Relaxed structures: I41/a SrWO4(101) on P63/mmc WS2(0001)

2 cells of SrWO4(101) on 8 of WS2(0001), with [010] along [1-100]; the film is strained by +1.5% and −2.7% in the plane and +0.7% along its normal. The learned potential PET-MAD placed the film on the substrate, for up to three pairs of terminations. DFT then relaxed up to 6 Å on each side of the interface, with the rest of the substrate held and the rest of the film rigid, and the same atoms of each slab alone.

The interface (64 O, 64 S, 16 Sr and 48 W atoms), relaxed in r2SCAN+rVV10:
192
Lattice="0 5.4861 0 -12.6696 0 0 0 0 56" pbc="T T F"
S -11.085 0.913 6.518
S -7.917 0.913 6.518
S -4.75 0.913 6.518
S -1.583 0.913 6.518
S -9.501 3.656 6.518
S -6.334 3.656 6.518
S -3.166 3.656 6.518
S 0.001 3.656 6.518
W -9.503 1.827 8.079
W -6.335 1.827 8.079
W -3.168 1.827 8.079
W 0 1.827 8.079
W -11.086 4.57 8.079
W -7.919 4.57 8.079
W -4.752 4.57 8.079
W -1.584 4.57 8.079
S -11.086 0.914 9.642
S -7.918 0.914 9.642
S -4.751 0.914 9.642
S -1.584 0.914 9.642
S -9.502 3.657 9.642
S -6.335 3.657 9.642
S -3.167 3.657 9.642
S 0 3.657 9.642
S -9.502 1.829 12.694
S -6.335 1.829 12.694
S -3.167 1.829 12.694
S 0 1.829 12.694
S -11.086 4.572 12.694
S -7.918 4.572 12.694
S -4.751 4.572 12.694
S -1.584 4.572 12.694
W -11.086 0.914 14.256
W -7.918 0.914 14.256
W -4.751 0.914 14.256
W -1.584 0.914 14.256
W -9.502 3.657 14.256
W -6.335 3.657 14.256
W -3.167 3.657 14.256
W 0 3.657 14.256
S -9.502 1.829 15.818
S -6.335 1.829 15.818
S -3.167 1.829 15.818
S 0 1.829 15.818
S -11.086 4.572 15.818
S -7.918 4.572 15.818
S -4.751 4.572 15.818
S -1.584 4.572 15.818
S -11.086 0.914 18.904
S -7.918 0.914 18.904
S -4.751 0.914 18.904
S -1.584 0.914 18.904
S -9.502 3.657 18.904
S -6.335 3.657 18.904
S -3.167 3.657 18.904
S 0 3.657 18.904
W -9.502 1.829 20.466
W -6.335 1.829 20.466
W -3.167 1.829 20.466
W 0 1.829 20.466
W -11.086 4.572 20.466
W -7.918 4.572 20.466
W -4.751 4.572 20.466
W -1.584 4.572 20.466
S -11.086 0.914 22.028
S -7.918 0.914 22.028
S -4.751 0.914 22.028
S -1.584 0.914 22.028
S -9.502 3.657 22.028
S -6.335 3.657 22.028
S -3.167 3.657 22.028
S 0 3.657 22.028
S -9.505 1.808 25.09
S -6.316 1.806 25.093
S -3.141 1.813 25.135
S -0.003 1.811 25.144
S -7.914 4.549 25.081
S -11.095 4.554 25.124
S -4.724 4.55 25.112
S -1.576 4.556 25.146
W -7.912 0.891 26.645
W -6.333 3.641 26.65
W -11.067 0.901 26.683
W -4.74 0.897 26.67
W -1.579 0.889 26.718
W -12.666 3.641 26.704
W -9.487 3.634 26.656
W -3.156 3.636 26.706
S -9.466 1.815 28.215
S -6.341 1.812 28.217
S -11.053 4.555 28.246
S -7.909 4.555 28.216
S -4.771 4.551 28.223
S -12.646 1.802 28.262
S -3.175 1.805 28.271
S -1.582 4.546 28.285
O -3.635 4.295 30.945
O -10.067 1.472 30.973
Sr -5.546 0.393 31.173
Sr -11.897 3.122 31.188
O -1.512 2.461 31.363
O -7.843 5.229 31.378
O -6.933 2.433 31.829
O -0.591 5.16 31.832
W -2.928 3.189 32.134
W -9.284 0.413 32.157
O -4.081 1.842 32.433
O -10.39 4.519 32.466
O -11.749 1.674 33.179
O -5.39 4.431 33.153
W -0.311 0.396 33.42
W -6.624 3.151 33.411
O -8.895 1.263 33.694
O -2.53 4.018 33.682
O -1.721 1.24 34.129
O -8.035 3.981 34.128
O -6.076 1.855 34.522
O -12.416 4.598 34.535
Sr -3.998 0.412 34.675
Sr -10.333 3.149 34.683
Sr -7.726 0.406 35.849
Sr -1.392 3.147 35.851
O -12.007 1.672 35.999
O -5.67 4.411 35.992
O -3.721 2.369 36.371
O -10.056 5.112 36.371
O -9.171 2.355 36.773
O -2.836 5.098 36.773
W -11.46 0.404 37.13
W -5.125 3.147 37.13
O -6.331 1.853 37.431
O -12.666 4.596 37.431
O -1.229 1.677 38.037
O -7.564 4.42 38.037
W -2.429 0.376 38.339
W -8.764 3.119 38.339
O -11.059 1.166 38.698
O -4.724 3.909 38.698
O -3.833 1.148 39.104
O -10.168 3.892 39.104
O -8.254 1.868 39.504
O -1.919 4.611 39.504
Sr -6.18 0.394 39.596
Sr -12.515 3.137 39.596
Sr -9.895 0.385 40.821
Sr -3.56 3.128 40.821
O -1.481 1.656 40.914
O -7.816 4.4 40.914
O -5.906 2.369 41.323
O -12.241 5.112 41.323
O -11.356 2.355 41.725
O -5.021 5.098 41.725
W -0.975 0.404 42.081
W -7.31 3.147 42.081
O -8.516 1.853 42.382
O -2.182 4.596 42.382
O -3.414 1.677 42.988
O -9.748 4.42 42.988
W -4.614 0.376 43.29
W -10.949 3.119 43.29
O -0.575 1.166 43.65
O -6.909 3.909 43.65
O -6.018 1.148 44.056
O -12.353 3.892 44.056
Sr -8.365 0.394 44.547
O -10.439 1.868 44.455
Sr -2.03 3.137 44.547
O -4.104 4.611 44.455
Sr -12.101 0.379 45.762
Sr -5.767 3.122 45.762
O -3.672 1.702 45.897
O -10.007 4.445 45.897
O -8.062 2.306 46.266
O -1.727 5.049 46.266
O -0.869 2.262 46.77
O -7.204 5.005 46.77
W -3.123 0.401 46.998
W -9.458 3.144 46.998
O -10.691 1.868 47.262
O -4.356 4.611 47.262
O -5.697 1.735 47.992
O -12.032 4.478 47.992
W -6.807 0.355 48.318
W -0.472 3.098 48.318
O -2.836 1.119 48.584
O -9.171 3.862 48.584
O -8.24 1.06 49.077
O -1.905 3.803 49.077
Sr -10.536 0.426 49.226
Sr -4.201 3.17 49.226
O -12.378 2.043 49.522
O -6.043 4.786 49.522

The strained slab of I41/a SrWO4(101) alone (64 O, 16 Sr and 16 W atoms), relaxed in r2SCAN+rVV10:
96
Lattice="0 5.4861 0 -12.6696 0 0 0 0 32" pbc="T T F"
O -10.047 1.485 6.697
O -3.712 4.228 6.697
Sr -5.558 0.36 6.981
Sr -11.893 3.103 6.981
O -1.518 2.471 7.149
O -7.853 5.214 7.149
O -6.923 2.414 7.626
O -0.588 5.157 7.626
W -9.29 0.429 7.904
W -2.955 3.172 7.904
O -4.07 1.797 8.225
O -10.405 4.54 8.225
O -11.736 1.671 8.954
O -5.402 4.415 8.954
W -0.299 0.391 9.211
W -6.634 3.134 9.211
O -8.894 1.269 9.446
O -2.559 4.012 9.446
O -1.709 1.226 9.926
O -8.044 3.969 9.926
O -6.078 1.842 10.321
O -12.412 4.585 10.321
Sr -3.997 0.403 10.469
Sr -10.332 3.146 10.469
Sr -7.733 0.401 11.637
Sr -1.398 3.143 11.637
O -12.01 1.663 11.784
O -5.676 4.406 11.784
O -3.724 2.364 12.162
O -10.059 5.107 12.162
O -9.174 2.35 12.564
O -2.84 5.093 12.564
W -11.463 0.399 12.92
W -5.129 3.143 12.92
O -6.335 1.847 13.221
O 0 4.591 13.221
O -1.232 1.672 13.828
O -7.567 4.415 13.828
W -2.432 0.371 14.13
W -8.767 3.114 14.13
O -11.063 1.161 14.489
O -4.728 3.904 14.489
O -3.837 1.143 14.895
O -10.172 3.886 14.895
O -8.257 1.863 15.295
O -1.923 4.606 15.295
Sr -6.183 0.389 15.387
Sr -12.518 3.132 15.387
Sr -9.898 0.38 16.612
Sr -3.564 3.123 16.612
O -1.484 1.651 16.705
O -7.819 4.395 16.705
O -5.909 2.364 17.114
O -12.244 5.107 17.114
O -11.359 2.35 17.515
O -5.024 5.093 17.515
W -0.979 0.399 17.872
W -7.314 3.143 17.872
O -8.52 1.847 18.173
O -2.185 4.591 18.173
O -3.417 1.672 18.779
O -9.752 4.415 18.779
W -4.617 0.371 19.081
W -10.952 3.114 19.081
O -0.578 1.161 19.44
O -6.913 3.904 19.44
O -6.022 1.143 19.846
O -12.357 3.886 19.846
O -10.442 1.863 20.246
O -4.107 4.606 20.246
Sr -8.368 0.389 20.338
Sr -2.033 3.132 20.338
Sr -12.105 0.373 21.553
Sr -5.77 3.117 21.553
O -3.676 1.697 21.687
O -10.01 4.44 21.687
O -8.065 2.301 22.057
O -1.73 5.044 22.057
O -0.873 2.257 22.561
O -7.208 5 22.561
W -3.126 0.396 22.789
W -9.461 3.139 22.789
O -10.694 1.863 23.053
O -4.359 4.606 23.053
O -5.701 1.73 23.782
O -12.035 4.473 23.782
W -6.811 0.35 24.109
W -0.476 3.093 24.109
O -2.84 1.114 24.375
O -9.175 3.857 24.375
O -8.243 1.055 24.868
O -1.909 3.798 24.868
Sr -10.539 0.421 25.017
Sr -4.204 3.165 25.017
O -12.381 2.038 25.313
O -6.046 4.781 25.313
